Relaxed structures from a DFT study of these cases:
- TiBr4 adsorbed on methylated amorphous SiO2 (a model of SiOCH), with 2.8 Si-CH3 and 1.4 OH per nm²
- the reaction O-H* + TiBr4 → O-TiBr3* + HBr on methylated amorphous SiO2 (a model of SiOCH), with 2.8 Si-CH3 and 1.4 OH per nm²

They can include metastable forms and reference structures, such as a clean host or a free molecule. Learned potentials proposed many of the starting structures, and made any amorphous part.

A slab (Br4C4H20O56Si29Ti), relaxed in r2SCAN+rVV10 with the first 34 atoms held:
114
Lattice="12.0481 0 0 -0.1842 12.0409 0 0 0 30" pbc="T T F"
H 6.495 8.504 6
H 1.397 2.37 6.221
H 5.891 4.253 6.189
H 11.44 11.547 6.236
O 0.269 11.59 6.618
O 0.771 2.226 6.933
O 8.161 3.645 7.092
H 10.634 4.226 7.212
Si 6.606 3.958 7.436
Si 6.571 8.685 7.449
Si 0.771 0.764 7.654
O 7.192 10.182 7.744
H 2.94 4.14 7.884
Si 9.444 3.98 8.027
O 5.941 2.668 8.148
O 7.549 7.546 8.092
O 5.076 8.57 8.086
O 2.237 0.405 8.21
O 6.488 5.182 8.481
O 9.145 0.083 8.704
O 11.695 0.874 8.784
O 9.067 5.368 8.81
O 3.884 10.753 8.875
O 9.703 2.679 8.951
Si 7.654 6.183 8.968
Si 7.948 10.878 9
Si 3.326 0.06 9.346
Si 10.2 1.178 9.301
Si 4.285 9.267 9.312
O 8.806 9.659 9.647
O 2.968 8.441 9.835
O 6.863 11.426 10.101
O 5.329 9.28 10.562
O 2.308 11.819 10.685
Si 3.016 4.3 9.33
O 3.021 5.894 9.467
O 4.474 1.162 9.661
Si 5.367 2.513 9.67
O 4.382 3.742 9.992
O 1.798 3.607 10.149
O 7.305 6.464 10.515
Si 2.852 7.023 10.579
O 6.536 2.623 10.81
O 10.322 1.087 10.904
Si 9.201 9.48 11.213
O 1.409 6.788 11.285
O 11.725 3.259 11.54
O 10.678 10.029 11.478
O 4.134 7.034 11.586
Si 1.296 3.317 11.663
O 9.019 7.967 11.72
Si 7.092 11.468 11.715
Si 10.465 2.333 11.928
O 9.039 3.156 11.87
Si 4.97 8.402 11.919
Si 7.578 2.411 12.038
Si 7.673 7.09 11.951
Si 2.002 0.296 12.13
O 7.936 0.846 12.069
O 8.173 10.35 12.097
O 1.969 1.931 12.204
O 0.309 11.841 12.327
O 6.409 7.965 12.517
O 1.68 4.573 12.646
Si 1.152 6.122 12.749
O 5.862 11.273 12.744
Si 11.434 10.61 12.78
O 3.982 9.253 12.869
O 7.996 5.958 13.032
O 11.688 6.134 13.344
O 0.282 9.363 13.278
O 2.731 11.615 13.258
O 10.756 1.82 13.419
O 7.071 2.76 13.539
O 1.924 7.17 13.738
H 9.215 3.89 13.751
O 10.398 11.241 13.875
Si 3.353 10.283 13.956
Si 1.132 8.481 14.341
Si 5.963 11.249 14.41
Si 10.321 0.692 14.498
O 9.162 4.28 14.634
Si 8.492 5.774 14.574
H 7.06 9.117 14.694
H 8.274 10.385 14.731
O 6.231 0.729 14.934
O 8.786 1.036 14.862
Si 7.375 1.874 14.914
Si 11.291 6.493 14.922
O 9.7 6.815 14.946
O 2.27 9.489 14.875
O 4.526 10.726 14.949
C 7.268 10.127 15.048
H 6.217 5.479 15.431
O 0.05 7.863 15.372
Br 2.802 2.421 15.515
H 11.449 4.175 15.71
C 7.093 6.057 15.727
H 6.82 7.115 15.707
O 11.266 0.755 15.811
C 11.827 5.141 16.046
H 0.87 5.097 16.083
H 7.23 10.124 16.141
H 11.157 1.482 16.43
C 7.212 2.785 16.495
H 6.286 3.359 16.53
H 8.05 3.445 16.7
H 7.347 5.803 16.757
H 11.471 5.32 17.063
H 7.154 2.031 17.285
Ti 2.442 1.587 17.648
Br 2.03 11.335 17.609
Br 0.51 2.541 18.563
Br 4.249 2.153 18.997

A slab (Br4C4H20O56Si29Ti), relaxed in r2SCAN+rVV10 with the first 34 atoms held:
114
Lattice="12.0481 0 0 -0.1842 12.0409 0 0 0 30" pbc="T T F"
H 6.495 8.504 6
H 1.397 2.37 6.221
H 5.891 4.253 6.189
H 11.44 11.547 6.236
O 0.269 11.59 6.618
O 0.771 2.226 6.933
O 8.161 3.645 7.092
H 10.634 4.226 7.212
Si 6.606 3.958 7.436
Si 6.571 8.685 7.449
Si 0.771 0.764 7.654
O 7.192 10.182 7.744
H 2.94 4.14 7.884
Si 9.444 3.98 8.027
O 5.941 2.668 8.148
O 7.549 7.546 8.092
O 5.076 8.57 8.086
O 2.237 0.405 8.21
O 6.488 5.182 8.481
O 9.145 0.083 8.704
O 11.695 0.874 8.784
O 9.067 5.368 8.81
O 3.884 10.753 8.875
O 9.703 2.679 8.951
Si 7.654 6.183 8.968
Si 7.948 10.878 9
Si 3.326 0.06 9.346
Si 10.2 1.178 9.301
Si 4.285 9.267 9.312
O 8.806 9.659 9.647
O 2.968 8.441 9.835
O 6.863 11.426 10.101
O 5.329 9.28 10.562
O 2.308 11.819 10.685
Si 3.021 4.301 9.33
O 3.013 5.894 9.472
O 4.47 1.165 9.661
Si 5.367 2.513 9.671
O 4.39 3.749 9.989
O 1.811 3.592 10.147
O 7.31 6.46 10.518
Si 2.848 7.025 10.584
O 6.528 2.61 10.823
O 10.33 1.093 10.902
Si 9.204 9.477 11.211
O 1.404 6.79 11.291
O 11.727 3.281 11.524
O 10.684 10.025 11.473
O 4.133 7.036 11.587
Si 1.301 3.322 11.661
O 9.022 7.964 11.717
Si 7.097 11.465 11.716
O 9.03 3.167 11.844
Si 10.461 2.361 11.896
Si 4.968 8.405 11.922
Si 7.58 2.404 12.043
Si 7.676 7.089 11.955
Si 2.008 0.293 12.134
O 7.952 0.841 12.07
O 8.18 10.349 12.095
O 1.949 1.928 12.218
O 0.317 11.828 12.345
O 6.41 7.965 12.514
O 1.689 4.575 12.642
O 5.868 11.272 12.744
Si 1.158 6.124 12.758
Si 11.435 10.597 12.781
O 3.981 9.256 12.872
O 8.006 5.967 13.042
O 0.255 9.349 13.308
O 2.742 11.621 13.258
O 10.748 1.843 13.39
O 11.702 6.114 13.371
O 7.106 2.745 13.556
H 9.2 3.898 13.738
O 1.933 7.178 13.737
O 10.382 11.252 13.855
Si 3.355 10.286 13.965
Si 10.31 0.706 14.445
Si 1.135 8.476 14.362
Si 5.972 11.237 14.413
O 9.173 4.28 14.624
Si 8.505 5.776 14.586
H 7.061 9.097 14.668
H 8.278 10.363 14.743
O 6.259 0.714 14.936
O 8.813 1.017 14.906
Si 7.393 1.865 14.94
O 2.262 9.505 14.88
Si 11.308 6.469 14.955
O 9.718 6.806 14.966
C 7.267 10.101 15.04
O 4.533 10.723 14.951
O 0.075 7.835 15.397
H 0.087 1.485 15.452
H 6.247 5.431 15.46
O 11.362 0.959 15.705
C 7.102 6.05 15.735
H 6.791 7.095 15.679
H 11.33 4.18 15.855
H 0.868 4.971 16.009
C 11.835 5.118 16.084
H 7.219 10.081 16.132
C 7.226 2.773 16.518
H 6.279 3.311 16.567
H 8.045 3.458 16.71
H 7.367 5.84 16.772
Br 2.01 0.791 16.912
H 11.616 5.38 17.122
Br 10.419 10.425 17.18
H 7.215 2.018 17.309
Ti 11.876 0.278 17.792
Br 10.59 2.108 18.515
Br 0.406 11.539 19.865

A slab (Br4C4H20O56Si29Ti), relaxed in r2SCAN+rVV10 with the first 34 atoms held:
114
Lattice="12.0481 0 0 -0.1842 12.0409 0 0 0 30" pbc="T T F"
H 6.495 8.504 6
H 1.397 2.37 6.221
H 5.891 4.253 6.189
H 11.44 11.547 6.236
O 0.269 11.59 6.618
O 0.771 2.226 6.933
O 8.161 3.645 7.092
H 10.634 4.226 7.212
Si 6.606 3.958 7.436
Si 6.571 8.685 7.449
Si 0.771 0.764 7.654
O 7.192 10.182 7.744
H 2.94 4.14 7.884
Si 9.444 3.98 8.027
O 5.941 2.668 8.148
O 7.549 7.546 8.092
O 5.076 8.57 8.086
O 2.237 0.405 8.21
O 6.488 5.182 8.481
O 9.145 0.083 8.704
O 11.695 0.874 8.784
O 9.067 5.368 8.81
O 3.884 10.753 8.875
O 9.703 2.679 8.951
Si 7.654 6.183 8.968
Si 7.948 10.878 9
Si 3.326 0.06 9.346
Si 10.2 1.178 9.301
Si 4.285 9.267 9.312
O 8.806 9.659 9.647
O 2.968 8.441 9.835
O 6.863 11.426 10.101
O 5.329 9.28 10.562
O 2.308 11.819 10.685
Si 3.014 4.298 9.33
O 3.015 5.893 9.469
O 4.474 1.163 9.663
Si 5.367 2.515 9.67
O 4.381 3.743 9.991
O 1.799 3.599 10.147
O 7.306 6.465 10.515
Si 2.85 7.023 10.581
O 6.538 2.634 10.807
O 10.325 1.086 10.903
Si 9.198 9.483 11.214
O 1.408 6.787 11.288
O 11.727 3.257 11.544
O 10.675 10.032 11.484
O 4.134 7.035 11.585
Si 1.298 3.313 11.663
O 9.019 7.97 11.72
Si 7.09 11.472 11.716
Si 10.469 2.326 11.933
O 9.044 3.154 11.881
Si 4.972 8.402 11.919
Si 7.577 2.415 12.037
Si 7.675 7.092 11.951
Si 2.004 0.293 12.13
O 7.935 0.851 12.052
O 8.172 10.354 12.099
O 1.969 1.927 12.208
O 0.313 11.832 12.33
O 6.411 7.966 12.517
O 1.691 4.568 12.642
Si 1.159 6.114 12.751
Si 11.441 10.6 12.785
O 5.863 11.285 12.752
O 3.988 9.256 12.87
O 8 5.962 13.031
O 0.29 9.35 13.272
O 2.729 11.614 13.261
O 10.773 1.803 13.417
O 11.699 6.122 13.353
O 7.06 2.76 13.535
H 9.225 3.898 13.713
O 1.936 7.159 13.739
O 10.431 11.227 13.909
Si 3.356 10.282 13.956
Si 1.14 8.468 14.337
Si 5.958 11.263 14.419
Si 10.317 0.692 14.504
O 9.185 4.277 14.602
Si 8.506 5.765 14.569
H 7.03 9.12 14.731
H 8.262 10.375 14.717
O 8.766 1.006 14.797
O 6.219 0.742 14.949
Si 7.38 1.872 14.906
Si 11.301 6.478 14.933
O 2.272 9.484 14.872
O 9.71 6.807 14.95
O 4.519 10.735 14.955
C 7.258 10.136 15.058
H 6.239 5.437 15.433
O 0.059 7.856 15.372
Br 3.093 2.467 15.496
C 7.106 6.03 15.728
H 6.816 7.082 15.704
H 11.458 4.162 15.766
O 11.138 0.906 15.878
H 11.806 0.267 16.141
H 0.884 5.093 16.091
C 11.84 5.137 16.067
H 7.24 10.157 16.15
C 7.293 2.775 16.497
H 6.372 3.351 16.588
H 8.147 3.425 16.663
H 7.365 5.782 16.757
H 11.501 5.341 17.085
H 7.28 2.013 17.279
Br 1.604 11.44 17.388
Ti 2.663 1.555 17.583
Br 1.141 2.885 18.712
Br 4.62 1.434 18.82

A slab (Br4C4H20O56Si29Ti), relaxed in r2SCAN+rVV10 with the first 34 atoms held:
114
Lattice="12.0481 0 0 -0.1842 12.0409 0 0 0 30" pbc="T T F"
H 6.495 8.504 6
H 1.397 2.37 6.221
H 5.891 4.253 6.189
H 11.44 11.547 6.236
O 0.269 11.59 6.618
O 0.771 2.226 6.933
O 8.161 3.645 7.092
H 10.634 4.226 7.212
Si 6.606 3.958 7.436
Si 6.571 8.685 7.449
Si 0.771 0.764 7.654
O 7.192 10.182 7.744
H 2.94 4.14 7.884
Si 9.444 3.98 8.027
O 5.941 2.668 8.148
O 7.549 7.546 8.092
O 5.076 8.57 8.086
O 2.237 0.405 8.21
O 6.488 5.182 8.481
O 9.145 0.083 8.704
O 11.695 0.874 8.784
O 9.067 5.368 8.81
O 3.884 10.753 8.875
O 9.703 2.679 8.951
Si 7.654 6.183 8.968
Si 7.948 10.878 9
Si 3.326 0.06 9.346
Si 10.2 1.178 9.301
Si 4.285 9.267 9.312
O 8.806 9.659 9.647
O 2.968 8.441 9.835
O 6.863 11.426 10.101
O 5.329 9.28 10.562
O 2.308 11.819 10.685
Si 3.015 4.298 9.33
O 3.015 5.893 9.469
O 4.474 1.163 9.663
Si 5.367 2.515 9.67
O 4.382 3.744 9.991
O 1.799 3.599 10.148
O 7.305 6.466 10.515
Si 2.85 7.023 10.581
O 6.538 2.634 10.807
O 10.325 1.085 10.903
Si 9.198 9.484 11.214
O 1.409 6.787 11.29
O 11.728 3.257 11.543
O 10.675 10.032 11.486
O 4.135 7.035 11.585
Si 1.298 3.313 11.664
O 9.019 7.97 11.719
Si 7.09 11.472 11.716
Si 10.47 2.326 11.932
O 9.045 3.154 11.879
Si 4.972 8.401 11.919
Si 7.578 2.416 12.037
Si 7.676 7.091 11.95
Si 2.004 0.293 12.13
O 7.934 0.852 12.052
O 8.172 10.354 12.099
O 1.97 1.927 12.208
O 0.313 11.833 12.329
O 6.412 7.965 12.517
O 1.691 4.567 12.643
Si 1.16 6.113 12.753
Si 11.442 10.6 12.786
O 5.863 11.285 12.752
O 3.991 9.255 12.873
O 8.003 5.96 13.028
O 0.291 9.35 13.273
O 2.729 11.612 13.26
O 10.773 1.803 13.416
O 11.701 6.121 13.357
O 7.062 2.761 13.535
H 9.227 3.897 13.715
O 1.937 7.159 13.741
O 10.433 11.228 13.91
Si 3.356 10.281 13.958
Si 1.141 8.468 14.339
Si 5.959 11.263 14.42
Si 10.318 0.693 14.504
O 9.189 4.279 14.602
Si 8.507 5.765 14.567
H 7.041 9.122 14.705
H 8.264 10.385 14.734
O 8.767 1.007 14.797
O 6.222 0.742 14.949
Si 7.382 1.873 14.906
Si 11.301 6.478 14.936
O 2.273 9.484 14.874
O 9.71 6.808 14.952
O 4.519 10.737 14.957
C 7.257 10.133 15.057
H 6.248 5.411 15.437
O 0.06 7.857 15.374
Br 3.003 2.421 15.5
C 7.101 6.031 15.717
H 6.788 7.076 15.661
H 11.453 4.164 15.774
O 11.135 0.908 15.88
H 11.811 0.275 16.139
H 0.881 5.091 16.101
C 11.837 5.138 16.074
H 7.224 10.132 16.149
C 7.294 2.776 16.497
H 6.355 3.319 16.606
H 8.128 3.454 16.646
H 7.363 5.82 16.754
H 11.496 5.345 17.091
H 7.323 2.014 17.28
Br 1.531 11.408 17.426
Ti 2.648 1.501 17.596
Br 4.653 1.311 18.745
Br 1.208 2.873 18.784

A slab (Br4C4H20O56Si29Ti), relaxed in r2SCAN+rVV10 with the first 34 atoms held:
114
Lattice="12.0481 0 0 -0.1842 12.0409 0 0 0 30" pbc="T T F"
H 6.495 8.504 6
H 1.397 2.37 6.221
H 5.891 4.253 6.189
H 11.44 11.547 6.236
O 0.269 11.59 6.618
O 0.771 2.226 6.933
O 8.161 3.645 7.092
H 10.634 4.226 7.212
Si 6.606 3.958 7.436
Si 6.571 8.685 7.449
Si 0.771 0.764 7.654
O 7.192 10.182 7.744
H 2.94 4.14 7.884
Si 9.444 3.98 8.027
O 5.941 2.668 8.148
O 7.549 7.546 8.092
O 5.076 8.57 8.086
O 2.237 0.405 8.21
O 6.488 5.182 8.481
O 9.145 0.083 8.704
O 11.695 0.874 8.784
O 9.067 5.368 8.81
O 3.884 10.753 8.875
O 9.703 2.679 8.951
Si 7.654 6.183 8.968
Si 7.948 10.878 9
Si 3.326 0.06 9.346
Si 10.2 1.178 9.301
Si 4.285 9.267 9.312
O 8.806 9.659 9.647
O 2.968 8.441 9.835
O 6.863 11.426 10.101
O 5.329 9.28 10.562
O 2.308 11.819 10.685
Si 3.016 4.301 9.33
O 3.016 5.896 9.471
O 4.473 1.164 9.663
Si 5.367 2.515 9.67
O 4.382 3.744 9.99
O 1.798 3.607 10.146
O 7.307 6.465 10.516
Si 2.849 7.025 10.584
O 6.535 2.63 10.811
O 10.327 1.087 10.903
Si 9.199 9.484 11.214
O 1.409 6.79 11.295
O 11.726 3.263 11.54
O 10.674 10.037 11.484
O 4.134 7.036 11.588
Si 1.297 3.321 11.661
O 9.02 7.97 11.72
Si 7.09 11.471 11.716
Si 10.468 2.332 11.928
O 9.042 3.156 11.871
Si 4.97 8.403 11.921
Si 7.579 2.414 12.038
Si 7.676 7.092 11.952
Si 2.003 0.295 12.127
O 7.936 0.85 12.057
O 8.17 10.352 12.099
O 1.966 1.93 12.2
O 0.312 11.839 12.335
O 6.411 7.966 12.517
O 1.687 4.573 12.645
O 5.861 11.282 12.749
Si 1.158 6.122 12.76
Si 11.433 10.609 12.788
O 3.983 9.253 12.875
O 8.005 5.963 13.034
O 0.276 9.358 13.283
O 2.733 11.617 13.254
O 10.768 1.815 13.416
O 11.699 6.122 13.367
O 7.075 2.76 13.54
H 9.223 3.893 13.735
O 1.931 7.175 13.745
O 10.417 11.248 13.896
Si 3.352 10.284 13.959
Si 1.131 8.482 14.349
Si 5.956 11.263 14.416
Si 10.313 0.706 14.507
O 9.179 4.28 14.619
Si 8.502 5.769 14.575
H 7.048 9.128 14.695
H 8.265 10.395 14.747
O 8.764 0.994 14.825
O 6.213 0.745 14.94
Si 7.38 1.869 14.913
Si 11.299 6.483 14.945
O 2.26 9.506 14.882
O 9.707 6.808 14.961
O 4.519 10.734 14.954
C 7.256 10.136 15.056
Br 2.489 2.204 15.404
H 6.229 5.444 15.42
O 0.055 7.86 15.382
C 7.093 6.039 15.721
H 6.802 7.091 15.689
H 11.444 4.172 15.796
H 0.027 0.926 15.884
O 11.115 0.912 15.896
H 0.887 5.094 16.083
C 11.843 5.144 16.084
H 7.212 10.126 16.148
C 7.275 2.776 16.5
H 6.377 3.392 16.558
H 8.147 3.396 16.688
H 7.343 5.796 16.754
H 11.529 5.36 17.108
H 7.205 2.022 17.287
Ti 2.919 2.391 17.68
Br 3.865 4.476 18.089
Br 4.369 0.697 18.303
Br 0.912 2.184 18.819

A slab (Br4C4H20O56Si29Ti), relaxed in r2SCAN+rVV10 with the first 34 atoms held:
114
Lattice="12.0481 0 0 -0.1842 12.0409 0 0 0 30" pbc="T T F"
H 6.495 8.504 6
H 1.397 2.37 6.221
H 5.891 4.253 6.189
H 11.44 11.547 6.236
O 0.269 11.59 6.618
O 0.771 2.226 6.933
O 8.161 3.645 7.092
H 10.634 4.226 7.212
Si 6.606 3.958 7.436
Si 6.571 8.685 7.449
Si 0.771 0.764 7.654
O 7.192 10.182 7.744
H 2.94 4.14 7.884
Si 9.444 3.98 8.027
O 5.941 2.668 8.148
O 7.549 7.546 8.092
O 5.076 8.57 8.086
O 2.237 0.405 8.21
O 6.488 5.182 8.481
O 9.145 0.083 8.704
O 11.695 0.874 8.784
O 9.067 5.368 8.81
O 3.884 10.753 8.875
O 9.703 2.679 8.951
Si 7.654 6.183 8.968
Si 7.948 10.878 9
Si 3.326 0.06 9.346
Si 10.2 1.178 9.301
Si 4.285 9.267 9.312
O 8.806 9.659 9.647
O 2.968 8.441 9.835
O 6.863 11.426 10.101
O 5.329 9.28 10.562
O 2.308 11.819 10.685
Si 3.01 4.299 9.328
O 3.014 5.894 9.457
O 4.474 1.163 9.661
Si 5.36 2.517 9.664
O 4.376 3.744 9.99
O 1.793 3.603 10.145
O 7.316 6.464 10.518
Si 2.853 7.02 10.575
O 6.542 2.637 10.786
O 10.323 1.092 10.906
Si 9.197 9.494 11.221
O 1.411 6.783 11.281
O 10.661 10.064 11.524
O 11.734 3.256 11.556
O 4.144 7.024 11.571
Si 1.309 3.312 11.666
O 9.023 7.978 11.723
Si 7.08 11.474 11.715
Si 10.465 2.341 11.926
O 9.037 3.16 11.874
Si 4.975 8.392 11.916
Si 7.567 2.425 12.022
Si 7.684 7.091 11.954
Si 2.014 0.288 12.136
O 7.918 0.859 12.061
O 8.167 10.363 12.102
O 1.982 1.924 12.197
O 0.319 11.839 12.359
O 6.416 7.961 12.516
O 1.702 4.57 12.639
Si 1.163 6.114 12.746
O 5.849 11.272 12.738
Si 11.436 10.621 12.826
O 3.986 9.227 12.874
O 8.015 5.961 13.034
O 2.754 11.587 13.236
O 11.702 6.105 13.346
O 0.244 9.355 13.331
O 10.744 1.826 13.426
O 7.022 2.793 13.504
H 9.203 3.886 13.744
O 1.929 7.172 13.726
Si 3.356 10.26 13.958
O 10.436 11.279 13.959
Si 1.13 8.463 14.363
Si 5.939 11.268 14.406
Si 10.236 0.728 14.486
O 9.131 4.252 14.635
Si 8.497 5.764 14.581
H 8.267 10.411 14.709
O 8.691 1.041 14.793
H 7.039 9.158 14.766
O 6.148 0.763 14.894
Si 7.289 1.905 14.879
Si 11.312 6.439 14.934
O 2.268 9.48 14.878
O 9.723 6.777 14.959
O 4.526 10.7 14.952
C 7.267 10.183 15.064
H 6.213 5.51 15.43
O 0.075 7.802 15.393
Br 1.938 1.671 15.605
H 11.459 4.108 15.689
C 7.099 6.071 15.728
H 6.846 7.133 15.708
O 10.971 0.987 15.948
C 11.841 5.068 16.034
H 0.884 5.014 16.065
H 7.258 10.229 16.156
H 10.426 1.553 16.518
C 7.156 2.791 16.477
H 6.245 3.389 16.52
H 8.008 3.428 16.697
H 7.347 5.814 16.758
H 11.494 5.232 17.057
H 7.074 2.026 17.253
Br -0.023 10.506 17.269
Ti 0.705 0.741 17.384
Br 11.311 2.166 18.674
Br 2.437 0.625 18.959

A slab (Br3C4H19O56Si29Ti), relaxed in r2SCAN+rVV10 with the first 34 atoms held:
112
Lattice="12.0481 0 0 -0.1842 12.0409 0 0 0 30" pbc="T T F"
H 6.495 8.504 6
H 1.397 2.37 6.221
H 5.891 4.253 6.189
H 11.44 11.547 6.236
O 0.269 11.59 6.618
O 0.771 2.226 6.933
O 8.161 3.645 7.092
H 10.634 4.226 7.212
Si 6.606 3.958 7.436
Si 6.571 8.685 7.449
Si 0.771 0.764 7.654
O 7.192 10.182 7.744
H 2.94 4.14 7.884
Si 9.444 3.98 8.027
O 5.941 2.668 8.148
O 7.549 7.546 8.092
O 5.076 8.57 8.086
O 2.237 0.405 8.21
O 6.488 5.182 8.481
O 9.145 0.083 8.704
O 11.695 0.874 8.784
O 9.067 5.368 8.81
O 3.884 10.753 8.875
O 9.703 2.679 8.951
Si 7.654 6.183 8.968
Si 7.948 10.878 9
Si 3.326 0.06 9.346
Si 10.2 1.178 9.301
Si 4.285 9.267 9.312
O 8.806 9.659 9.647
O 2.968 8.441 9.835
O 6.863 11.426 10.101
O 5.329 9.28 10.562
O 2.308 11.819 10.685
Si 3.015 4.298 9.331
O 3.011 5.893 9.469
O 4.473 1.164 9.662
Si 5.366 2.515 9.669
O 4.384 3.745 9.99
O 1.803 3.596 10.15
O 7.307 6.464 10.516
Si 2.85 7.024 10.581
O 6.538 2.627 10.806
O 10.327 1.09 10.905
Si 9.202 9.479 11.212
O 1.408 6.79 11.29
O 11.729 3.265 11.543
O 10.684 10.023 11.474
O 4.137 7.032 11.582
Si 1.302 3.316 11.667
O 9.018 7.967 11.72
Si 7.093 11.467 11.715
Si 10.469 2.339 11.923
O 9.041 3.156 11.875
Si 4.969 8.402 11.918
Si 7.576 2.413 12.035
Si 7.673 7.091 11.953
Si 2.007 0.292 12.133
O 7.935 0.848 12.06
O 8.182 10.356 12.096
O 1.964 1.927 12.214
O 0.314 11.83 12.334
O 6.409 7.967 12.517
O 1.69 4.574 12.642
O 5.866 11.267 12.745
Si 1.157 6.12 12.754
Si 11.44 10.597 12.778
O 3.976 9.251 12.864
O 7.998 5.961 13.035
O 0.273 9.351 13.292
O 2.734 11.614 13.262
O 10.769 1.818 13.416
O 11.696 6.123 13.353
O 7.062 2.761 13.534
H 9.207 3.895 13.737
O 1.931 7.167 13.743
O 10.397 11.234 13.873
Si 3.353 10.277 13.958
Si 1.134 8.472 14.353
Si 5.961 11.247 14.413
Si 10.288 0.69 14.46
O 9.159 4.275 14.624
Si 8.496 5.771 14.577
H 7.048 9.116 14.722
H 8.274 10.376 14.726
O 8.758 1.011 14.816
O 6.211 0.732 14.926
Si 7.358 1.871 14.907
Si 11.297 6.475 14.934
O 2.268 9.491 14.878
O 4.529 10.711 14.949
O 9.707 6.806 14.95
C 7.268 10.132 15.057
H 6.226 5.467 15.438
O 0.057 7.846 15.383
H 11.461 4.151 15.716
C 7.097 6.054 15.731
H 6.815 7.108 15.701
O 11.173 0.842 15.825
H 0.87 5.084 16.108
C 11.827 5.119 16.055
H 7.241 10.148 16.149
C 7.232 2.771 16.497
H 6.322 3.37 16.544
H 8.09 3.406 16.7
H 7.353 5.81 16.762
H 11.457 5.287 17.069
H 7.166 2.012 17.279
Ti 11.429 0.46 17.53
Br 0.718 10.747 17.686
Br 9.179 11.837 18.4
Br 0.171 2.348 18.655

A slab (Br3C4H19O56Si29Ti), relaxed in r2SCAN+rVV10 with the first 34 atoms held:
112
Lattice="12.0481 0 0 -0.1842 12.0409 0 0 0 30" pbc="T T F"
H 6.495 8.504 6
H 1.397 2.37 6.221
H 5.891 4.253 6.189
H 11.44 11.547 6.236
O 0.269 11.59 6.618
O 0.771 2.226 6.933
O 8.161 3.645 7.092
H 10.634 4.226 7.212
Si 6.606 3.958 7.436
Si 6.571 8.685 7.449
Si 0.771 0.764 7.654
O 7.192 10.182 7.744
H 2.94 4.14 7.884
Si 9.444 3.98 8.027
O 5.941 2.668 8.148
O 7.549 7.546 8.092
O 5.076 8.57 8.086
O 2.237 0.405 8.21
O 6.488 5.182 8.481
O 9.145 0.083 8.704
O 11.695 0.874 8.784
O 9.067 5.368 8.81
O 3.884 10.753 8.875
O 9.703 2.679 8.951
Si 7.654 6.183 8.968
Si 7.948 10.878 9
Si 3.326 0.06 9.346
Si 10.2 1.178 9.301
Si 4.285 9.267 9.312
O 8.806 9.659 9.647
O 2.968 8.441 9.835
O 6.863 11.426 10.101
O 5.329 9.28 10.562
O 2.308 11.819 10.685
Si 3.015 4.299 9.331
O 3.014 5.894 9.468
O 4.473 1.164 9.661
Si 5.366 2.514 9.669
O 4.384 3.745 9.99
O 1.802 3.6 10.151
O 7.31 6.463 10.517
Si 2.851 7.023 10.581
O 6.535 2.623 10.809
O 10.329 1.091 10.904
Si 9.204 9.481 11.212
O 1.411 6.79 11.292
O 11.731 3.267 11.546
O 10.683 10.031 11.477
O 4.139 7.032 11.582
Si 1.304 3.318 11.669
O 9.023 7.968 11.719
Si 7.094 11.468 11.715
Si 10.467 2.344 11.919
O 9.038 3.16 11.864
Si 4.972 8.4 11.919
Si 7.578 2.412 12.035
Si 7.678 7.091 11.953
Si 2.009 0.293 12.134
O 7.94 0.848 12.063
O 8.18 10.354 12.096
O 1.968 1.927 12.209
O 0.317 11.833 12.347
O 6.413 7.967 12.515
O 1.694 4.574 12.646
O 5.866 11.271 12.744
Si 1.162 6.121 12.757
Si 11.438 10.6 12.784
O 3.984 9.246 12.872
O 8.004 5.965 13.038
O 0.266 9.35 13.298
O 2.745 11.61 13.251
O 10.752 1.822 13.412
O 11.702 6.122 13.36
O 7.076 2.76 13.537
H 9.203 3.896 13.739
O 1.934 7.173 13.742
O 10.395 11.238 13.878
Si 3.358 10.278 13.958
Si 1.136 8.475 14.356
Si 5.962 11.251 14.412
Si 10.291 0.694 14.465
O 9.159 4.276 14.627
Si 8.501 5.775 14.581
H 7.043 9.118 14.72
H 8.273 10.373 14.718
O 8.767 1.009 14.848
O 6.216 0.735 14.926
Si 7.365 1.873 14.914
Si 11.305 6.474 14.942
O 2.267 9.497 14.877
O 9.715 6.805 14.957
O 4.53 10.717 14.951
C 7.268 10.133 15.053
H 6.223 5.496 15.438
O 0.067 7.844 15.391
C 7.106 6.061 15.738
H 6.845 7.122 15.729
O 11.206 0.863 15.804
H 11.393 4.165 15.762
Br 2.349 1.832 15.935
H 0.872 5.021 16.05
C 11.832 5.116 16.062
H 7.244 10.148 16.146
C 7.229 2.777 16.499
H 6.329 3.392 16.532
H 8.095 3.397 16.712
H 7.361 5.794 16.763
Ti 0.46 0.948 16.989
H 11.533 5.325 17.091
H 7.136 2.022 17.284
Br 0.717 10.827 17.732
Br 11.833 2.297 18.776
